Relaxed structures: Cmcm SrSn(111) on P-43m Cu3VSe4(110)

2 cells of SrSn(111) on 2 of Cu3VSe4(110), with [11-2] along [1-10]; the film is strained by +4.3% and −1.8% in the plane and −0.5% along its normal. The learned potential PET-MAD placed the film on the substrate, for up to three pairs of terminations. DFT then relaxed up to 6 Å on each side of the interface, with the rest of the substrate held and the rest of the film rigid, and the same atoms of each slab alone.

The interface (36 Cu, 48 Se, 16 Sn, 16 Sr and 12 V atoms), relaxed in r2SCAN+rVV10:
128
Lattice="0 7.8438 0 -11.0929 0 0 0 0 50.4" pbc="T T F"
Se -6.983 0.018 7.348
Se -1.436 0.018 7.348
Cu -8.002 2.006 7.81
Cu -2.455 2.006 7.81
Se -9.63 5.954 9.206
Se -4.083 5.954 9.206
Cu -5.551 0.001 9.256
Cu -0.004 0.001 9.256
Se -9.715 1.976 9.332
Se -4.169 1.976 9.332
V -8.333 7.822 9.284
V -2.786 7.822 9.284
Cu -8.361 5.874 11.221
Cu -2.814 5.874 11.221
Se -6.966 7.818 11.192
Se -1.419 7.818 11.192
Cu -8.299 1.952 11.252
Cu -2.753 1.952 11.252
Se -6.965 3.928 11.287
Se -1.419 3.928 11.287
Se -9.678 2.002 13.203
Se -4.131 2.002 13.203
V -8.32 3.922 13.203
Cu -5.546 3.922 13.203
V -2.773 3.922 13.203
Cu 0 3.922 13.203
Se -9.678 5.842 13.203
Se -4.131 5.842 13.203
Se -6.962 3.922 15.123
Se -1.415 3.922 15.123
Se -6.962 0 15.204
Se -1.415 0 15.204
Cu -8.32 1.961 15.164
Cu -2.773 1.961 15.164
Cu -8.32 5.883 15.164
Cu -2.773 5.883 15.164
V -8.32 0 17.125
Cu -5.546 0 17.125
V -2.773 0 17.125
Cu 0 0 17.125
Se -9.678 1.92 17.125
Se -4.131 1.92 17.125
Se -9.678 5.923 17.125
Se -4.131 5.923 17.125
Se -6.962 0 19.045
Se -1.415 0 19.045
Cu -8.32 1.961 19.086
Cu -2.773 1.961 19.086
Se -6.962 3.922 19.126
Se -1.415 3.922 19.126
Cu -8.32 5.883 19.086
Cu -2.773 5.883 19.086
Se -9.678 2.002 21.047
Se -4.131 2.002 21.047
V -8.32 3.922 21.047
Cu -5.546 3.922 21.047
V -2.773 3.922 21.047
Cu 0 3.922 21.047
Se -9.678 5.842 21.047
Se -4.131 5.842 21.047
Se -6.962 0 23.048
Se -1.415 0 23.048
Cu -8.32 1.961 23.008
Cu -2.773 1.961 23.008
Se -6.962 3.922 22.967
Se -1.415 3.922 22.967
Cu -8.32 5.883 23.008
Cu -2.773 5.883 23.008
V -8.32 0 24.968
Cu -5.546 0 24.968
V -2.773 0 24.968
Cu 0 0 24.968
Se -9.678 1.92 24.968
Se -4.131 1.92 24.968
Se -9.678 5.923 24.968
Se -4.131 5.923 24.968
Se -1.406 4.024 26.807
Se -1.403 0.029 26.893
Cu -8.33 1.913 26.894
Cu -2.727 2.01 26.918
Se -6.883 3.817 26.936
Cu -8.234 5.811 26.919
Cu -2.806 5.954 26.897
Se -6.952 7.814 26.882
Cu -10.971 4.059 28.652
Se -9.761 1.981 28.804
V -8.235 3.735 28.847
V -2.715 4.084 28.761
Se -4.295 5.845 28.798
Cu -5.459 3.703 28.902
Se -3.744 2.035 29.093
Se -9.34 5.783 29.102
Se -1.299 4.539 30.533
Cu -2.79 6.375 30.511
Se -6.953 3.201 30.749
Sr -0.975 1.551 30.925
Cu -8.416 5.042 31.206
Sr -5.325 5.138 32.422
Sn -3.349 7.675 32.615
Sn -9.661 2.875 33.126
Sr -6.618 1.093 33.213
Sr -0.971 5.328 33.371
Sn -3.281 2.585 33.509
Sn -8.787 6.012 33.506
Sn -0.996 2.467 35.39
Sn -6.614 6.196 35.603
Sr -3.468 7.731 35.845
Sr -8.905 3.741 36.123
Sr -9.952 7.615 36.314
Sr -4.422 3.685 36.493
Sn -6.77 1.125 36.705
Sn -1.246 5.113 36.749
Sn -4.749 0.991 38.862
Sn -10.295 4.913 38.862
Sr -1.521 2.412 39.063
Sr -7.067 6.334 39.063
Sr -8.051 2.32 39.739
Sr -2.505 6.242 39.739
Sn -4.806 3.707 39.955
Sn -10.353 7.629 39.955
Sn -2.829 3.576 42.184
Sn -8.375 7.498 42.184
Sr -5.136 1 42.309
Sr -10.682 4.921 42.309
Sr -0.497 0.924 42.961
Sr -6.043 4.846 42.961
Sn -8.414 2.4 43.11
Sn -2.867 6.322 43.11

The strained slab of Cmcm SrSn(111) alone (16 Sn and 16 Sr atoms), relaxed in r2SCAN+rVV10:
32
Lattice="0 7.8438 0 -11.0929 0 0 0 0 24" pbc="T T F"
Sn -8.601 3.699 6.72
Sn -3.055 7.621 6.72
Sr -10.945 1.267 6.797
Sr -5.399 5.189 6.796
Sr -6.297 1.211 7.448
Sr -0.75 5.133 7.448
Sn -3.075 2.55 7.625
Sn -8.621 6.472 7.625
Sn -1.108 2.438 9.843
Sn -6.654 6.359 9.843
Sr -8.951 3.816 10.053
Sr -3.405 7.738 10.054
Sr -4.356 3.736 10.694
Sr -9.902 7.658 10.694
Sn -6.693 1.243 10.918
Sn -1.147 5.165 10.918
Sn -4.69 1.017 13.068
Sn -10.236 4.939 13.068
Sr -1.462 2.438 13.27
Sr -7.008 6.36 13.27
Sr -7.992 2.346 13.945
Sr -2.446 6.268 13.945
Sn -4.747 3.733 14.161
Sn -10.293 7.655 14.161
Sn -2.769 3.602 16.39
Sn -8.316 7.524 16.39
Sr -5.077 1.025 16.515
Sr -10.623 4.947 16.515
Sr -0.438 0.95 17.167
Sr -5.984 4.872 17.167
Sn -8.354 2.426 17.316
Sn -2.808 6.347 17.316
